Relaxed structures from a DFT study of the Σ49 (9-14)[11-2] symmetric tilt grain boundary in bcc W

They can include metastable forms and reference structures, such as a clean host or a free molecule. Learned potentials proposed many of the starting structures, and made any amorphous part.

One form of the boundary (W78), relaxed in r2SCAN:
78
Lattice="7.7624 0 0 -2.5875 6.4037 0 0 0 25.6286" pbc="T T T"
W 3.592 5.107 0.115
W 2.285 2.229 0.421
W -1.586 5.758 0.786
W 4.909 2.899 1.055
W 1.003 6.401 1.37
W -0.265 3.538 1.727
W 6.185 0.674 2.075
W 2.311 4.218 2.345
W 0.949 1.266 2.711
W 4.858 4.784 3.038
W 3.539 1.951 3.146
W -0.259 5.489 3.648
W 6.318 2.758 4.001
W 4.832 0.077 4.38
W 1.198 3.353 4.602
W 2.161 1.047 5.47
W 4.165 2.807 5.458
W 5.412 5.604 5.561
W 2.885 4.939 6.331
W 6.825 1.459 6.41
W 0.169 4.536 6.671
W 4.235 0.754 7.254
W 5.491 3.655 7.52
W 1.548 0.13 7.896
W 2.827 2.96 8.13
W 4.166 5.883 8.474
W 0.279 2.358 8.726
W 1.569 5.201 9.108
W 5.475 1.697 9.427
W -1.014 4.564 9.737
W 2.882 1.042 10.07
W 4.158 3.909 10.368
W 0.28 0.391 10.711
W 1.57 3.257 11.013
W 2.877 6.133 11.337
W -1.011 2.605 11.654
W 0.281 5.479 11.978
W 4.172 1.959 12.295
W 5.464 4.833 12.62
W 1.583 1.297 12.929
W 2.89 4.175 13.235
W 6.761 0.646 13.601
W 0.266 3.505 13.869
W 4.172 0.003 14.185
W 5.44 2.866 14.541
W -1.01 5.73 14.89
W 2.864 2.186 15.16
W 4.226 5.137 15.525
W 0.317 1.62 15.852
W 1.636 4.453 15.961
W 5.434 0.915 16.462
W -1.143 3.646 16.815
W 0.343 6.327 17.195
W 3.977 3.051 17.416
W 1.01 3.596 18.272
W 3.013 5.357 18.284
W -0.237 0.8 18.375
W 2.29 1.465 19.145
W -1.65 4.944 19.224
W 5.006 1.868 19.485
W 0.94 5.65 20.069
W -0.316 2.749 20.334
W 3.627 6.274 20.71
W 2.348 3.444 20.944
W 1.009 0.521 21.288
W 4.896 4.046 21.54
W 3.606 1.202 21.923
W -0.3 4.706 22.241
W 6.189 1.839 22.551
W 2.293 5.362 22.884
W 1.016 2.495 23.182
W 4.895 6.012 23.525
W 3.605 3.147 23.828
W 2.298 0.271 24.151
W 6.186 3.799 24.468
W 4.894 0.925 24.792
W 1.003 4.445 25.109
W -0.289 1.57 25.434

One form of the boundary (W78), relaxed in r2SCAN:
78
Lattice="7.7624 0 0 -2.5875 6.4037 0 0 0 25.6873" pbc="T T T"
W 3.843 4.301 0.146
W 2.55 1.418 0.463
W -1.327 4.954 0.8
W 5.15 2.092 1.067
W 1.235 5.586 1.389
W -0.031 2.732 1.786
W 3.878 6.269 2.056
W 2.527 3.344 2.384
W 1.25 0.5 2.743
W 5.158 4.085 3.024
W 3.927 1.216 3.2
W -0.099 4.669 3.781
W 6.44 1.783 4.001
W 2.469 5.272 4.074
W 2.572 0.646 5.22
W 4.013 3.297 5.273
W 5.131 6.21 5.36
W 1.235 2.904 5.778
W 2.676 5.842 6.461
W 6.516 2.273 6.574
W 0.036 5.066 6.898
W 3.909 1.594 7.306
W 5.215 4.469 7.529
W 1.292 0.932 7.848
W 2.611 3.785 8.171
W 6.525 0.285 8.529
W 0.031 3.148 8.804
W 1.301 6.02 9.182
W 5.202 2.506 9.483
W -1.264 5.372 9.78
W 2.605 1.843 10.113
W 3.908 4.722 10.429
W 0.029 1.193 10.752
W 1.326 4.06 11.059
W 5.209 0.536 11.384
W -1.269 3.409 11.705
W 0.026 6.291 12.028
W 3.918 2.766 12.351
W 5.207 5.632 12.667
W 1.332 2.103 12.989
W 2.625 4.986 13.307
W 6.502 1.45 13.644
W 0.025 4.312 13.91
W 3.94 0.818 14.233
W 5.206 3.672 14.63
W 1.297 0.134 14.9
W 2.648 3.06 15.228
W 3.925 5.904 15.586
W 0.017 2.319 15.867
W 1.248 5.187 16.043
W 5.274 1.735 16.625
W -1.265 4.62 16.844
W 2.706 1.132 16.917
W 1.162 3.106 18.117
W 2.603 5.758 18.063
W 0.044 0.193 18.204
W 3.94 3.499 18.622
W 2.498 0.562 19.304
W -1.341 4.131 19.417
W 5.139 1.337 19.741
W 1.266 4.809 20.15
W -0.04 1.935 20.373
W 3.883 5.471 20.692
W 2.564 2.619 21.015
W -1.35 6.119 21.373
W 5.144 3.255 21.648
W 3.874 0.384 22.026
W -0.027 3.898 22.327
W 6.439 1.031 22.623
W 2.57 4.56 22.957
W 1.267 1.682 23.272
W 5.146 5.211 23.596
W 3.849 2.343 23.903
W -0.034 5.868 24.228
W 6.443 2.995 24.549
W 5.149 0.113 24.872
W 1.257 3.638 25.195
W -0.032 0.772 25.511

One form of the boundary (W160), relaxed in r2SCAN:
160
Lattice="12.9373 6.4037 0 -2.5875 6.4037 0 0 0 26.3074" pbc="T T T"
W 3.395 4.944 0.211
W 8.571 11.334 0.275
W 2.116 2.083 0.564
W 7.28 8.466 0.569
W -1.762 5.601 0.912
W 5.984 5.588 0.873
W 4.696 2.729 1.163
W 9.879 9.112 1.234
W 8.57 6.244 1.524
W 0.82 6.255 1.528
W 4.698 9.776 1.812
W -0.466 3.383 1.874
W 3.399 6.883 2.133
W 11.153 6.895 2.182
W 2.112 4.048 2.522
W 7.282 10.419 2.499
W 0.815 1.172 2.82
W 5.994 7.561 2.769
W 4.649 4.66 3.127
W 9.853 11.072 3.106
W 3.396 1.818 3.373
W 8.571 8.199 3.479
W 7.311 5.343 3.725
W -0.447 5.335 3.761
W 3.432 8.862 3.985
W 11.176 8.827 4.113
W 9.818 5.97 4.43
W 2.019 6.175 4.554
W 5.96 9.51 4.749
W 0.926 3.149 4.835
W 4.719 6.642 4.929
W 12.45 6.623 4.977
W 8.556 10.088 5.379
W -0.473 7.312 5.702
W 7.284 7.348 5.698
W 4.028 2.788 5.827
W -1.752 4.465 5.811
W 6.063 4.541 5.827
W 9.755 7.909 6.472
W 3.134 5.135 6.683
W 4.273 8.313 6.875
W -0.489 1.889 6.986
W 8.456 4.753 6.958
W 11.057 5.642 7.036
W 0.518 4.606 7.219
W 1.737 7.304 7.626
W 5.56 3.76 8.131
W 6.936 6.62 8.227
W 10.75 10.184 8.171
W -0.86 6.648 8.271
W 8.201 9.539 8.472
W 2.968 3.116 8.593
W 4.369 6.063 8.878
W 5.664 8.937 9.123
W 12.197 6.097 9.159
W 0.476 2.539 9.324
W 1.767 5.376 9.549
W 9.542 5.385 9.509
W 3.064 8.232 9.89
W 10.789 8.235 9.882
W 6.97 4.739 10.177
W -0.796 4.739 10.264
W 8.23 7.603 10.44
W 0.477 7.604 10.526
W 4.338 4.081 10.839
W 9.505 10.443 10.891
W 5.642 6.958 11.132
W 0.491 0.558 11.246
W 6.941 9.819 11.428
W 1.769 3.427 11.51
W 3.067 6.293 11.779
W 10.802 6.29 11.822
W 4.363 9.177 12.088
W -0.833 2.771 12.156
W 8.237 5.644 12.416
W 0.484 5.647 12.461
W 1.773 8.515 12.75
W 9.518 8.508 12.768
W 5.654 4.997 13.05
W 10.822 11.389 13.117
W 1.779 1.473 13.429
W 6.955 7.863 13.365
W 3.07 4.341 13.722
W 8.234 10.725 13.718
W 4.366 7.219 14.026
W 12.111 7.206 14.066
W 5.654 10.078 14.316
W 0.471 3.695 14.388
W 1.78 6.563 14.677
W 9.53 6.553 14.681
W 5.652 3.031 14.965
W 10.816 9.424 15.028
W -0.803 5.913 15.336
W 6.951 5.924 15.287
W 3.067 2.389 15.652
W 8.237 8.759 15.675
W 4.356 5.247 15.923
W 9.535 11.635 15.974
W 0.497 1.736 16.259
W 5.701 8.147 16.28
W 6.954 10.99 16.527
W 1.779 4.608 16.633
W 3.039 7.465 16.878
W 10.797 7.473 16.914
W 6.918 3.945 17.139
W -0.826 3.981 17.267
W 0.531 6.837 17.583
W 8.331 6.633 17.708
W 4.389 3.297 17.903
W 9.424 9.659 17.989
W -2.1 6.184 18.131
W 5.631 6.165 18.083
W 1.794 2.72 18.533
W 3.066 5.459 18.851
W 10.823 5.496 18.855
W 4.287 8.266 18.981
W 12.102 8.343 18.965
W 6.321 10.019 18.98
W 0.595 4.898 19.626
W 7.215 7.673 19.837
W 6.077 4.494 20.029
W 1.894 8.054 20.111
W 10.839 10.918 20.14
W -0.707 7.166 20.19
W 9.832 8.201 20.372
W 8.613 5.503 20.78
W -0.4 2.623 21.325
W 4.79 9.047 21.285
W 3.414 6.187 21.381
W 11.209 6.159 21.425
W 2.149 3.268 21.626
W 7.382 9.691 21.747
W 5.98 6.744 22.032
W 4.686 3.87 22.277
W -1.847 6.711 22.312
W 9.874 10.269 22.478
W 0.808 7.422 22.663
W 8.583 7.431 22.703
W -0.439 4.573 23.035
W 7.286 4.575 23.044
W 3.38 8.068 23.33
W 11.146 8.068 23.417
W 2.12 5.205 23.593
W 9.872 5.204 23.68
W 0.845 2.364 24.044
W 6.012 8.727 23.993
W 4.707 5.849 24.286
W 9.859 12.25 24.399
W 3.409 2.988 24.581
W 8.581 9.381 24.664
W 7.283 6.514 24.932
W -0.452 6.517 24.975
W 5.987 3.63 25.242
W 11.183 10.036 25.31
W 2.113 7.164 25.57
W 9.866 7.16 25.615
W 0.832 4.3 25.922
W 8.577 4.292 25.904
W 4.696 7.811 26.204
W -0.472 1.419 26.271

One form of the boundary (W80), relaxed in r2SCAN:
80
Lattice="7.7624 0 0 -2.5875 6.4037 0 0 0 26.3056" pbc="T T T"
W 2.182 4.48 0.169
W 0.883 1.6 0.484
W 4.776 5.137 0.818
W 3.481 2.257 1.129
W -0.411 5.777 1.438
W 6.071 2.907 1.771
W 4.767 0.038 2.089
W 0.883 3.561 2.405
W 7.361 0.687 2.751
W 3.486 4.233 3.023
W 2.163 1.34 3.331
W -1.687 4.865 3.708
W 4.795 2.013 3.98
W 0.885 5.524 4.288
W -0.427 2.624 4.708
W 3.47 6.192 5.006
W 2.203 3.356 5.193
W 0.924 0.264 5.675
W 4.791 4.03 5.927
W 3.487 1.204 6.024
W 0.684 2.377 7.129
W 5.817 1.45 7.215
W 1.811 5.131 7.203
W -0.933 4.367 7.798
W 2.935 0.656 8.371
W 4.262 3.511 8.453
W 0.334 0.086 8.794
W 1.731 3.031 9.297
W 3.006 5.866 9.454
W -0.883 2.329 9.771
W 0.39 5.182 10.148
W 4.305 1.669 10.443
W 5.568 4.54 10.726
W 1.67 0.995 11.111
W 2.997 3.893 11.431
W 6.865 0.357 11.704
W 0.387 3.231 12.05
W 1.696 6.112 12.367
W 5.58 2.582 12.679
W -0.904 5.453 12.998
W 2.993 1.924 13.321
W 4.292 4.804 13.637
W 0.399 1.266 13.971
W 1.694 4.147 14.282
W 5.586 0.627 14.591
W -0.896 3.497 14.924
W 0.408 6.365 15.242
W 4.292 2.843 15.558
W -2.186 5.716 15.904
W 1.689 2.171 16.176
W 3.011 5.064 16.484
W 6.862 1.538 16.861
W 0.38 4.391 17.133
W 4.29 0.88 17.441
W 5.602 3.78 17.861
W 1.705 0.211 18.159
W 2.972 3.047 18.346
W 4.251 6.139 18.828
W 0.384 2.374 19.08
W 1.688 5.2 19.177
W 4.491 4.027 20.282
W 3.364 1.273 20.356
W -0.642 4.954 20.368
W 6.108 2.037 20.951
W 2.24 5.748 21.524
W 0.912 2.893 21.606
W 4.841 6.317 21.946
W 3.444 3.373 22.45
W 2.169 0.538 22.607
W 6.058 4.075 22.924
W 4.785 1.221 23.301
W 0.87 4.734 23.596
W -0.393 1.863 23.878
W 3.505 5.409 24.263
W 2.178 2.511 24.584
W -1.69 6.047 24.857
W 4.788 3.173 25.202
W 3.479 0.292 25.52
W -0.405 3.821 25.832
W 6.079 0.951 26.151

The cleaved cell (W78), relaxed in r2SCAN:
78
Lattice="7.7624 0 0 -2.5875 6.4037 0 0 0 38.6286" pbc="T T F"
W 4.162 2.768 7.039
W 5.361 5.684 7.308
W 1.657 2.111 7.594
W 2.958 4.965 7.849
W 6.802 1.393 8.113
W 0.336 4.273 8.474
W 4.173 0.78 8.731
W 5.479 3.65 9.036
W 1.593 0.117 9.361
W 2.88 2.997 9.73
W 4.161 5.871 10.049
W 0.28 2.342 10.341
W 1.573 5.216 10.656
W 5.454 1.69 10.982
W -1.008 4.567 11.331
W 2.872 1.032 11.63
W 4.178 3.91 11.949
W 0.297 0.384 12.269
W 1.592 3.255 12.589
W 2.886 6.133 12.913
W -0.995 2.597 13.228
W 0.299 5.473 13.544
W 4.186 1.952 13.867
W 5.473 4.828 14.196
W 1.598 1.286 14.504
W 2.904 4.168 14.807
W 6.774 0.639 15.171
W 0.28 3.5 15.438
W 1.6 6.399 15.758
W 5.454 2.858 16.113
W -0.996 5.722 16.455
W 2.877 2.181 16.732
W 4.239 5.135 17.102
W 0.33 1.61 17.423
W 1.646 4.447 17.529
W 5.445 0.908 18.036
W -1.124 3.636 18.382
W 0.349 6.319 18.766
W 3.996 3.046 18.988
W 1.029 3.593 19.844
W -0.222 0.799 19.948
W 3.028 5.351 19.855
W 2.302 1.459 20.715
W -1.636 4.939 20.792
W 5.018 1.868 21.06
W 0.954 5.647 21.638
W -0.304 2.746 21.904
W 3.637 6.272 22.284
W 2.357 3.439 22.516
W 1.021 0.517 22.859
W 4.904 4.043 23.107
W 3.615 1.199 23.495
W -0.292 4.701 23.813
W 6.2 1.833 24.12
W 2.301 5.357 24.453
W 1.026 2.49 24.756
W 4.906 6.008 25.093
W 3.619 3.139 25.398
W 2.311 0.273 25.716
W 6.194 3.795 26.032
W 4.9 0.924 26.366
W 1.018 4.449 26.675
W -0.288 1.57 26.994
W 3.596 5.102 27.295
W 2.293 2.231 27.644
W -1.586 5.753 27.971
W 4.884 2.883 28.285
W 3.588 0.005 28.578
W -0.281 3.534 28.896
W 6.197 0.654 29.268
W 2.317 4.184 29.592
W 1.011 1.318 29.898
W 4.933 4.813 30.154
W 3.642 1.927 30.513
W -0.201 5.501 30.776
W 6.261 2.652 31.031
W 2.204 6.226 31.323
W 1.002 3.305 31.59

The cleaved cell (W78), relaxed in r2SCAN:
78
Lattice="7.7624 0 0 -2.5875 6.4037 0 0 0 38.6286" pbc="T T F"
W 5.458 5.629 6.894
W 1.489 2.134 7.164
W 2.958 4.976 7.454
W 6.845 1.423 7.705
W 0.339 4.248 7.975
W 4.221 0.73 8.332
W 5.474 3.641 8.585
W 1.602 0.104 8.893
W 2.894 2.977 9.22
W 4.18 5.856 9.588
W 0.285 2.325 9.905
W 1.581 5.203 10.197
W 5.46 1.672 10.514
W -1.01 4.55 10.841
W 2.88 1.022 11.186
W 4.172 3.892 11.486
W 0.302 0.366 11.812
W 1.595 3.242 12.122
W 2.896 6.12 12.45
W -0.997 2.583 12.769
W 0.305 5.458 13.081
W 4.193 1.938 13.403
W 5.483 4.812 13.729
W 1.6 1.275 14.042
W 2.909 4.151 14.344
W 6.779 0.623 14.707
W 0.284 3.484 14.976
W 1.602 6.385 15.293
W 5.458 2.843 15.65
W -0.995 5.706 15.993
W 2.884 2.165 16.264
W 4.241 5.117 16.635
W 0.336 1.6 16.961
W 1.65 4.432 17.066
W 5.449 0.894 17.571
W -1.124 3.625 17.919
W 0.358 6.307 18.302
W 3.993 3.03 18.524
W 1.027 3.58 19.383
W 3.035 5.337 19.392
W -0.214 0.78 19.482
W 2.305 1.447 20.251
W -1.63 4.928 20.333
W 5.024 1.851 20.596
W 0.962 5.63 21.174
W -0.302 2.73 21.441
W 3.643 6.256 21.821
W 2.363 3.427 22.053
W 1.028 0.506 22.395
W 4.91 4.029 22.648
W 3.623 1.186 23.029
W -0.285 4.687 23.351
W 6.207 1.82 23.659
W 2.31 5.344 23.994
W 1.034 2.474 24.292
W 4.911 5.993 24.628
W 3.621 3.123 24.933
W 2.318 0.256 25.255
W 6.205 3.782 25.574
W 4.912 0.906 25.902
W 1.027 4.435 26.21
W -0.274 1.561 26.532
W 3.619 5.09 26.847
W 2.307 2.206 27.181
W -1.573 5.745 27.494
W 4.891 2.868 27.82
W 1.012 6.39 28.119
W -0.283 3.523 28.453
W 6.197 0.643 28.79
W 2.307 4.162 29.07
W 1.018 1.291 29.439
W 4.912 4.82 29.765
W 3.62 1.961 30.11
W -0.18 5.47 30.31
W 6.25 2.655 30.614
W 2.358 6.098 30.883
W 1.077 3.297 31.156
W 3.571 3.922 31.734
